Relaxed structures from a DFT study of these cases:
- an O vacancy with added Cl near the interface of amorphous SiO2 on amorphous InGaZnO4 (model 2)
- an O vacancy near the interface of amorphous SiO2 on amorphous InGaZnO4 (model 2)

They can include metastable forms and reference structures, such as a clean host or a free molecule. Learned potentials proposed many of the starting structures, and made any amorphous part.

A periodic cell (ClGa20In20O149Si35Zn20, net moment 1 μB), relaxed in HSE06:
245
Lattice="11 0 0 0 11 0 0 0 26.7144" pbc="T T T"
In 10.973 9.04 0.048
In 8.358 5.712 0.079
O 3.498 9.044 0.12
Zn 9.013 1.158 0.214
O 6.95 1.433 0.165
Zn 10.714 3.512 0.624
O 7.214 3.932 0.585
O 6.736 6.892 0.749
Zn 5.866 0.119 0.942
O 6.794 9.453 0.905
O 9.739 10.553 0.975
Ga 2.529 10.519 1.103
Zn 2.655 7.559 1.222
O 9.751 7.85 1.314
Zn 2.342 2.57 1.74
O 3.976 6.269 1.715
O 4.218 0.014 1.795
O 9.501 2.398 1.756
O 1.441 9.172 1.808
O 0.991 4.071 2.03
O 9.073 5.338 2.078
O 1.63 0.856 2.153
Zn 10.716 6.567 2.337
In 8.496 9.243 2.256
Zn 10.558 0.75 2.43
In 7.912 3.436 2.617
In 5.742 6.664 2.596
O 1.501 6.839 2.943
O 3.511 3.351 2.989
In 2.865 5.275 3.208
O 6.607 2.036 3.406
O 7.472 7.657 3.454
Ga 4.555 10.279 3.481
O 8.93 10.82 3.533
Ga 1.636 8.599 3.637
O 6.77 5.09 3.653
O 3.53 8.774 3.731
In 0.095 3.634 3.838
Ga 8.502 6.002 3.814
O 6.353 10.209 3.773
Zn 4.808 2.417 4.038
O 0.159 1.656 4.226
Zn 1.912 0.834 4.268
Ga 7.362 0.675 4.426
O 9.165 4.066 4.388
O 4.45 6.28 4.426
O 10.078 6.725 4.418
O 3.858 0.638 4.513
O 0.922 10.02 4.619
Zn 10.09 0.116 5.144
O 1.551 4.669 5.09
Zn 6.886 8.698 5.12
Ga 5.745 5.163 5.335
Ga 3.718 7.734 5.465
O 1.789 7.797 5.547
O 8.622 1.349 5.648
O 4.57 3.683 5.6
O 5.031 9.027 5.976
Ga 2.776 3.65 6.146
In 0.252 6.369 6.116
O 6.642 6.736 6.143
O 8.308 9.579 6.113
O 6.166 0.977 6.263
O 2.352 1.843 6.28
In 9.018 3.25 6.395
O 7.055 4.235 6.409
In 4.312 0.08 6.531
Ga 1.101 9.506 6.468
O 0.005 -0.001 6.918
O 3.952 6.709 7.048
O 9.555 5.323 7.091
Zn 7.856 0.395 7.291
Zn 6.161 2.706 7.281
Ga 7.743 5.804 7.324
O 2.7 9.901 7.278
Ga 0.888 1.519 7.411
O 10.864 3.036 7.387
Zn 5.556 7.758 7.5
O 10.876 8.351 7.45
Ga 9.054 8.851 7.585
O 2.813 4.145 7.903
O 8.05 2.287 8.138
O 1.052 6.119 8.177
O 8.226 7.402 8.344
Ga 2.955 5.978 8.378
O 4.409 0.634 8.605
Zn 10.928 4.55 8.606
O 8.373 10.128 8.793
Zn 3.325 2.535 8.889
O 5.404 3.092 9.012
O 1.643 1.488 9.09
O 7.176 5.279 9.067
O 5.426 8.757 9.062
Ga 0.647 7.836 9.237
In 3.551 9.719 9.184
O 2.555 7.761 9.567
Ga 8.602 2.713 9.817
O 4.148 5.774 9.83
Ga 8.693 6.204 9.825
Ga 5.643 4.678 9.921
Zn 9.818 10.592 10.041
O 9.487 4.408 10.134
O 0.479 9.583 10.06
O 9.956 1.526 10.187
O 10.31 7.09 10.245
In 7.03 8.993 10.302
In 5.293 1.378 10.409
Ga 0.685 2.006 10.541
O 3.708 2.656 10.865
O 1.048 3.799 10.914
O 7.357 2.173 11.109
O 3.468 10.559 11.071
Ga 3.67 7.086 11.16
O 7.859 7.163 11.18
O 6.089 10.664 11.291
O 8.708 9.758 11.539
Ga 2.748 3.906 11.702
O 5.937 4.77 11.743
In 1.553 10.112 11.752
Zn 10.584 4.694 11.924
O 5.27 7.879 11.889
O 0.911 1.101 12.114
In 9.643 7.966 12.249
O 2.987 5.681 12.27
O 2.68 8.261 12.309
In 7.609 0.415 12.449
Zn 6.925 3.411 12.681
In 6.676 6.442 12.768
In 4.369 9.647 12.768
O 10.764 6.329 12.851
Zn 1.44 7.069 13.231
O 0.287 9.073 13.309
O 6.191 1.852 13.496
O 2.616 3.425 13.474
O 10.339 3.462 13.623
O 8.08 4.735 13.573
O 8.16 7.586 13.837
O 2.422 10.497 13.803
O 8.935 0.688 13.89
In 0.958 2.119 13.889
O 5.604 10.489 14.163
In 3.451 5.106 14.292
O 5.284 6.219 14.406
Si 1.119 9.867 14.49
Si 9.18 4.088 14.598
Si 5.617 0.994 14.752
O 0.146 0.072 15.008
O 4.159 1.523 15.226
O 2.182 6.518 15.157
Si 9.509 10.967 15.176
Si 8.178 8.088 15.372
O 8.989 9.467 15.379
O 8.32 3.019 15.466
O 4.043 8.259 15.561
O 1.642 2.446 15.736
Si 5.302 7.245 15.689
O 9.881 4.995 15.772
O 6.614 8.134 15.815
O 1.437 8.925 15.753
O 6.591 1.149 16.051
Si 3.17 2.402 16.125
O 3.885 3.973 16.141
Si 2.551 7.816 16.082
O 9.167 0.766 16.529
Si 7.975 1.848 16.514
O 8.866 7.197 16.511
O 5.053 6.228 16.928
Si 9.425 5.814 17.093
Si 4.641 4.744 17.407
O 3.184 1.952 17.662
O 2.646 7.709 17.69
O 5.93 3.933 17.839
O 8.286 5.042 17.942
O 7.937 2.412 18.026
O 10.587 6.166 18.18
O 0.805 0.715 18.355
Si 7.393 3.836 18.529
O 3.617 4.848 18.618
Si 2.012 1.768 18.753
Si 3.76 8.216 18.813
O 1.335 3.165 19.197
O 9.927 9.679 19.206
O 3.38 9.608 19.537
Si 10.943 10.94 19.507
Si 10.645 6.393 19.79
O 2.876 1.171 19.983
O 3.866 7.073 19.958
O 7.312 3.896 20.131
Si 3.738 5.475 20.114
O 10.026 1.034 20.297
O 9.411 7.32 20.311
O 10.864 4.936 20.479
Cl 1.165 7.533 20.459
Si 9.237 8.933 20.519
O 1.09 10.407 20.526
Si 2.674 10.669 20.528
Si 1.163 3.952 20.6
O 5.097 5.065 20.824
O 2.473 4.864 20.904
O 7.656 9.095 20.886
Si 6.43 4.4 21.396
Si 9.463 0.511 21.728
O 9.841 9.885 21.75
O 7.843 0.536 21.829
O 1.035 2.837 21.763
O 3.208 10.645 22.025
Si 7.251 10.042 22.168
O 5.932 3.147 22.283
O 7.248 5.463 22.268
O 5.658 9.945 22.272
O 10.111 1.421 22.883
Si 4.43 10.636 23.05
Si 0.485 2.236 23.15
O 8.745 7.402 23.338
O 9.557 5.002 23.398
O 4.943 1.077 23.549
Si 8.192 5.881 23.514
Si 5.349 2.621 23.671
O 7.855 9.746 23.652
O 1.417 1.239 24.037
O 3.985 3.372 24.191
O 0.396 3.463 24.174
O 0.903 5.976 24.285
O 3.906 9.851 24.341
Si 8.848 8.662 24.352
Si 10.724 4.877 24.48
O 6.49 2.867 24.801
O 3.187 7.326 24.791
O 10.293 9.134 24.819
O 7.509 5.652 24.927
Si 2.025 6.36 25.384
Si 3.986 8.621 25.364
O 5.56 8.27 25.476
Si 1.213 1.282 25.657
Si 3.466 3.528 25.712
O 8.14 8.206 25.763
O 2.745 4.957 25.902
O 10.188 4.881 26.031
O 10.795 1.842 26.189
O 2.381 2.377 26.25
O 1.531 10.822 26.261
Si 6.352 2.899 26.414
Si 6.739 8.227 26.545
O 1.286 7.138 26.589
O 4.747 3.179 26.682

A periodic cell (ClGa20In20O149Si35Zn20, charge -1), relaxed in HSE06:
245
Lattice="11 0 0 0 11 0 0 0 26.7144" pbc="T T T"
In 8.353 5.709 0.074
O 3.502 9.047 0.124
In 10.975 9.041 0.057
Zn 9.014 1.158 0.21
O 6.948 1.431 0.16
Zn 10.713 3.513 0.624
O 7.214 3.929 0.582
O 6.732 6.889 0.75
Zn 5.867 0.119 0.943
O 6.797 9.452 0.903
O 9.738 10.556 0.977
Ga 2.531 10.523 1.105
Zn 2.656 7.561 1.223
O 9.754 7.857 1.327
O 9.496 2.398 1.75
Zn 2.34 2.571 1.738
O 3.974 6.266 1.712
O 4.22 0.017 1.797
O 1.441 9.177 1.807
O 0.988 4.069 2.032
O 9.068 5.338 2.073
O 1.631 0.858 2.156
Zn 10.713 6.565 2.344
In 8.495 9.245 2.263
Zn 10.556 0.754 2.432
In 7.908 3.432 2.616
In 5.738 6.665 2.598
O 1.502 6.841 2.938
O 3.519 3.353 2.977
In 2.862 5.273 3.208
O 6.605 2.031 3.406
O 7.47 7.655 3.453
Ga 4.555 10.278 3.483
O 8.927 10.825 3.534
O 6.764 5.086 3.649
Ga 1.635 8.6 3.637
O 3.53 8.772 3.723
In 0.093 3.637 3.845
Ga 8.498 5.998 3.813
O 6.354 10.207 3.77
Zn 4.803 2.414 4.037
O 0.152 1.656 4.222
Zn 1.909 0.837 4.278
Ga 7.357 0.674 4.438
O 9.158 4.064 4.384
O 4.447 6.278 4.422
O 10.076 6.72 4.414
O 3.859 0.635 4.517
O 0.922 10.021 4.619
Zn 10.086 0.112 5.146
O 1.554 4.671 5.085
Zn 6.887 8.694 5.121
Ga 5.741 5.159 5.333
Ga 3.715 7.731 5.463
O 1.788 7.798 5.541
O 4.565 3.681 5.596
O 8.623 1.349 5.654
O 5.029 9.023 5.968
Ga 2.772 3.65 6.149
In 0.247 6.371 6.12
O 6.638 6.732 6.136
O 8.313 9.576 6.106
O 6.17 0.972 6.259
O 2.34 1.845 6.269
In 9.018 3.251 6.4
O 7.051 4.231 6.404
In 4.316 0.072 6.536
Ga 1.101 9.505 6.47
O 0.005 -0.001 6.915
O 3.95 6.704 7.042
O 9.551 5.318 7.085
Zn 7.86 0.397 7.302
Zn 6.161 2.703 7.283
Ga 7.742 5.803 7.319
O 2.701 9.897 7.28
Ga 0.885 1.519 7.413
O 10.867 3.039 7.386
O 10.874 8.349 7.444
Zn 5.553 7.752 7.498
Ga 9.05 8.851 7.587
O 2.812 4.146 7.903
O 8.047 2.289 8.141
O 1.047 6.115 8.174
O 8.223 7.397 8.334
Ga 2.951 5.983 8.381
O 4.405 0.637 8.604
Zn 10.928 4.546 8.618
O 8.37 10.127 8.791
Zn 3.325 2.538 8.893
O 5.399 3.094 9.009
O 5.426 8.768 9.046
O 1.646 1.486 9.088
O 7.176 5.276 9.057
Ga 0.642 7.837 9.238
In 3.55 9.72 9.195
O 2.548 7.757 9.561
Ga 8.599 2.708 9.827
O 4.155 5.785 9.821
Ga 8.687 6.202 9.823
Ga 5.643 4.681 9.918
O 9.483 4.404 10.135
O 0.468 9.583 10.055
Zn 9.799 10.589 10.059
O 9.961 1.523 10.173
O 10.302 7.089 10.236
In 7.007 8.986 10.319
In 5.296 1.383 10.412
Ga 0.687 2.001 10.542
O 3.705 2.654 10.866
O 1.047 3.796 10.91
O 7.357 2.167 11.115
O 3.462 10.544 11.085
Ga 3.663 7.08 11.167
O 7.851 7.156 11.176
O 6.082 10.668 11.277
O 8.692 9.752 11.546
Ga 2.746 3.901 11.714
O 5.946 4.771 11.733
In 1.542 10.102 11.752
Zn 10.585 4.687 11.93
O 5.266 7.891 11.877
O 0.91 1.097 12.113
In 9.644 7.962 12.248
O 2.999 5.67 12.269
O 2.664 8.246 12.31
In 7.568 0.393 12.483
Zn 6.932 3.414 12.678
O 10.769 6.327 12.84
In 6.67 6.445 12.773
In 4.336 9.623 12.809
Zn 1.439 7.058 13.275
O 0.28 9.076 13.302
O 6.176 1.875 13.507
O 2.61 3.424 13.482
O 10.344 3.458 13.627
O 8.088 4.732 13.565
O 8.171 7.582 13.827
O 2.42 10.488 13.805
O 8.933 0.688 13.884
In 0.96 2.111 13.893
O 5.636 10.504 14.131
In 3.461 5.109 14.307
O 5.291 6.229 14.388
Si 1.116 9.855 14.493
Si 9.18 4.085 14.598
Si 5.615 1 14.756
O 0.144 0.068 15.002
O 4.148 1.491 15.233
O 2.164 6.503 15.159
Si 9.509 10.966 15.17
Si 8.17 8.091 15.362
O 8.989 9.466 15.367
O 8.321 3.013 15.461
O 4.022 8.241 15.48
O 1.638 2.417 15.742
Si 5.293 7.257 15.691
O 1.422 8.902 15.741
O 9.869 4.996 15.771
O 6.606 8.151 15.776
O 6.591 1.152 16.052
Si 3.165 2.381 16.135
O 3.878 3.944 16.139
Si 2.551 7.804 16.102
O 9.167 0.762 16.524
Si 7.978 1.846 16.516
O 8.851 7.199 16.503
O 5.084 6.173 16.873
Si 9.399 5.814 17.09
Si 4.634 4.726 17.405
O 3.187 1.941 17.672
O 2.704 7.704 17.68
O 5.906 3.89 17.853
O 8.244 5.041 17.916
O 7.946 2.412 18.026
O 10.55 6.153 18.182
O 0.807 0.724 18.371
Si 7.375 3.829 18.525
O 3.614 4.861 18.61
Si 4.003 8.284 18.712
Si 2.025 1.765 18.776
O 1.353 3.17 19.209
O 9.932 9.687 19.224
O 3.376 9.595 19.538
Si 10.957 10.944 19.525
Si 10.658 6.405 19.786
O 3.901 7.118 19.927
O 2.881 1.17 20.006
O 7.318 3.897 20.13
Si 3.748 5.545 20.087
O 10.025 1.038 20.307
O 9.426 7.324 20.335
Cl 1.193 7.55 20.355
O 10.882 4.951 20.485
Si 9.251 8.936 20.536
Si 2.694 10.643 20.515
Si 1.195 3.981 20.6
O 1.093 10.424 20.553
O 5.096 5.071 20.806
O 2.494 4.902 20.895
O 7.671 9.099 20.909
Si 6.42 4.412 21.381
Si 9.475 0.516 21.739
O 1.06 2.871 21.774
O 9.85 9.89 21.772
O 7.856 0.543 21.859
O 3.21 10.646 22.031
Si 7.261 10.047 22.183
O 5.931 3.16 22.28
O 7.248 5.465 22.264
O 5.67 9.953 22.294
O 10.13 1.435 22.886
Si 4.428 10.642 23.048
Si 0.506 2.251 23.145
O 8.754 7.395 23.348
O 9.555 4.994 23.403
Si 8.19 5.876 23.509
O 4.938 1.087 23.552
Si 5.347 2.629 23.662
O 7.861 9.742 23.671
O 1.431 1.25 24.038
O 3.985 3.382 24.191
O 0.406 3.467 24.186
O 0.899 5.984 24.288
Si 8.854 8.656 24.359
O 3.914 9.865 24.353
Si 10.726 4.879 24.481
O 6.488 2.871 24.796
O 3.186 7.335 24.793
O 10.298 9.13 24.83
O 7.504 5.647 24.923
Si 2.025 6.367 25.383
Si 3.989 8.63 25.365
O 5.562 8.268 25.478
Si 1.217 1.289 25.655
Si 3.466 3.535 25.711
O 8.146 8.194 25.771
O 2.746 4.964 25.901
O 10.188 4.884 26.032
O 10.797 1.842 26.19
O 2.382 2.385 26.253
O 1.537 10.829 26.261
Si 6.35 2.899 26.408
Si 6.74 8.224 26.546
O 1.287 7.142 26.59
O 4.747 3.184 26.681

A periodic cell (ClGa20In20O149Si35Zn20, charge -1), relaxed in HSE06:
245
Lattice="11 0 0 0 11 0 0 0 26.7144" pbc="T T T"
In 10.969 9.027 0.04
O 6.949 1.434 0.143
In 8.375 5.736 0.1
O 3.486 9.036 0.107
Zn 9.011 1.143 0.207
Zn 10.707 3.501 0.626
O 7.216 3.941 0.572
O 6.731 6.904 0.738
O 6.792 9.466 0.897
Zn 5.876 0.142 0.974
O 9.738 10.535 0.963
Ga 2.521 10.514 1.097
Zn 2.645 7.551 1.224
O 9.731 7.814 1.274
O 9.485 2.381 1.735
O 3.972 6.265 1.707
O 4.211 0.006 1.786
Zn 2.33 2.564 1.758
O 1.428 9.166 1.795
O 0.982 4.054 2.024
O 1.619 0.847 2.138
O 9.068 5.325 2.082
In 8.496 9.226 2.252
Zn 10.546 0.746 2.432
Zn 10.701 6.566 2.355
In 7.907 3.43 2.612
In 5.734 6.668 2.595
O 1.497 6.838 2.931
O 3.537 3.356 2.956
In 2.867 5.271 3.213
O 6.601 2.014 3.374
O 7.471 7.652 3.446
Ga 4.548 10.272 3.477
O 8.929 10.812 3.522
O 6.757 5.083 3.648
Ga 1.63 8.595 3.635
O 3.524 8.768 3.716
Ga 8.492 5.989 3.826
O 6.348 10.203 3.762
In 0.097 3.644 3.856
Zn 4.808 2.413 4.027
O 0.153 1.654 4.216
Zn 1.903 0.827 4.268
Ga 7.357 0.668 4.419
O 9.149 4.065 4.386
O 4.446 6.279 4.429
O 10.07 6.73 4.409
O 3.85 0.638 4.499
O 0.914 10.019 4.614
Zn 10.085 0.114 5.141
O 1.571 4.669 5.087
Zn 6.881 8.692 5.116
Ga 5.742 5.16 5.335
Ga 3.714 7.731 5.466
O 1.789 7.801 5.541
O 8.616 1.348 5.638
O 4.575 3.67 5.595
O 5.023 9.028 5.969
Ga 2.783 3.64 6.147
In 0.254 6.363 6.112
O 6.642 6.738 6.143
O 8.302 9.578 6.111
O 6.161 0.976 6.253
O 2.354 1.832 6.283
In 9.015 3.249 6.396
O 7.048 4.236 6.418
In 4.298 0.089 6.524
Ga 1.096 9.502 6.467
O -0.001 10.998 6.918
O 9.549 5.323 7.105
O 3.951 6.71 7.055
Zn 7.848 0.393 7.283
Zn 6.151 2.703 7.282
Ga 7.736 5.805 7.333
O 2.693 9.902 7.278
Ga 0.887 1.514 7.414
O 10.863 3.032 7.39
Zn 5.553 7.766 7.499
O 10.877 8.348 7.455
Ga 9.055 8.848 7.579
O 2.821 4.134 7.905
O 8.048 2.283 8.136
O 1.06 6.121 8.195
Ga 2.959 5.965 8.382
O 8.22 7.41 8.357
O 4.406 0.636 8.605
Zn 10.923 4.554 8.597
O 8.38 10.133 8.79
Zn 3.329 2.527 8.893
O 5.411 3.083 9.025
O 1.64 1.485 9.097
O 7.174 5.282 9.08
O 5.426 8.762 9.068
Ga 0.655 7.832 9.242
In 3.548 9.721 9.183
O 2.565 7.764 9.586
Ga 8.603 2.718 9.813
O 4.142 5.761 9.843
Ga 8.697 6.206 9.829
Ga 5.643 4.672 9.93
Zn 9.84 10.592 10.02
O 9.487 4.41 10.146
O 0.498 9.584 10.065
O 9.953 1.527 10.198
O 10.315 7.094 10.258
In 7.05 8.998 10.284
In 5.284 1.361 10.418
Ga 0.683 2.012 10.545
O 3.706 2.656 10.875
O 1.048 3.8 10.935
O 7.367 2.178 11.116
O 3.483 10.578 11.074
Ga 3.667 7.096 11.158
O 7.866 7.167 11.19
O 6.105 10.653 11.315
O 8.735 9.765 11.535
Ga 2.754 3.917 11.704
O 5.93 4.769 11.76
In 1.567 10.12 11.76
Zn 10.584 4.705 11.923
O 5.269 7.868 11.898
O 0.905 1.104 12.119
In 9.652 7.97 12.248
O 2.975 5.696 12.277
O 2.691 8.28 12.326
In 7.657 0.432 12.42
Zn 6.921 3.408 12.686
In 6.677 6.447 12.768
In 4.401 9.657 12.75
O 10.764 6.33 12.87
Zn 1.44 7.085 13.228
O 0.294 9.074 13.332
O 6.213 1.834 13.504
O 2.631 3.435 13.483
O 10.341 3.456 13.635
O 8.076 4.729 13.595
O 8.162 7.59 13.848
O 2.417 10.525 13.816
O 8.925 0.683 13.92
In 0.974 2.125 13.886
O 5.581 10.475 14.203
In 3.457 5.128 14.287
O 5.292 6.232 14.423
Si 1.125 9.88 14.502
Si 9.183 4.081 14.607
Si 5.625 0.987 14.757
O 0.146 0.076 15.032
O 4.173 1.546 15.224
O 2.186 6.529 15.174
Si 9.513 10.963 15.196
Si 8.183 8.087 15.381
O 9.003 9.46 15.408
O 8.329 3.018 15.49
O 4.051 8.267 15.593
O 1.649 2.455 15.74
Si 5.31 7.256 15.705
O 9.891 4.987 15.781
O 6.623 8.142 15.838
O 1.45 8.944 15.772
O 6.59 1.148 16.067
Si 3.179 2.418 16.118
O 3.891 3.989 16.147
Si 2.554 7.825 16.094
Si 7.976 1.841 16.527
O 8.865 7.187 16.52
O 9.165 0.757 16.554
O 5.068 6.239 16.948
Si 9.435 5.809 17.096
Si 4.649 4.753 17.411
O 3.196 1.962 17.657
O 2.642 7.711 17.706
O 5.938 3.941 17.847
O 7.933 2.405 18.043
O 8.306 5.034 17.96
O 10.601 6.169 18.18
O 0.814 0.718 18.344
Si 7.399 3.835 18.536
O 3.625 4.851 18.625
Si 2.019 1.774 18.739
Si 3.761 8.215 18.82
O 1.337 3.168 19.188
O 9.936 9.678 19.192
O 3.388 9.612 19.541
Si 10.95 10.943 19.493
Si 10.649 6.393 19.789
O 2.88 1.178 19.972
O 3.86 7.076 19.972
O 7.315 3.901 20.14
Si 3.739 5.477 20.119
O 10.027 1.036 20.277
O 9.41 7.321 20.298
O 10.865 4.934 20.475
Cl 1.159 7.532 20.482
Si 9.24 8.935 20.504
O 1.094 10.413 20.516
Si 2.679 10.678 20.523
Si 1.164 3.948 20.595
O 5.098 5.07 20.833
O 2.473 4.861 20.904
O 7.658 9.098 20.865
Si 6.428 4.398 21.403
Si 9.459 0.515 21.707
O 1.034 2.828 21.749
O 9.842 9.89 21.731
O 7.839 0.539 21.797
O 3.212 10.664 22.019
Si 7.25 10.046 22.148
O 5.926 3.135 22.272
O 7.24 5.457 22.283
O 5.657 9.944 22.254
O 10.101 1.425 22.862
Si 4.434 10.634 23.046
Si 0.481 2.233 23.14
O 8.729 7.412 23.323
O 9.56 5.016 23.391
Si 8.193 5.888 23.521
O 4.96 1.067 23.552
O 7.862 9.761 23.627
Si 5.352 2.617 23.668
O 1.408 1.231 24.02
O 3.983 3.362 24.176
O 0.39 3.463 24.154
O 0.908 5.97 24.271
Si 8.844 8.672 24.34
O 3.899 9.839 24.322
Si 10.725 4.877 24.477
O 6.497 2.88 24.786
O 3.192 7.318 24.773
O 10.294 9.129 24.8
O 7.526 5.665 24.94
Si 2.03 6.354 25.372
Si 3.981 8.616 25.357
O 5.558 8.277 25.464
Si 1.21 1.276 25.646
Si 3.465 3.519 25.702
O 8.128 8.235 25.746
O 2.75 4.95 25.884
O 10.192 4.875 26.023
O 10.79 1.835 26.167
O 2.38 2.369 26.226
O 1.533 10.815 26.243
Si 6.359 2.906 26.404
Si 6.732 8.241 26.54
O 1.29 7.135 26.57
O 4.75 3.175 26.663
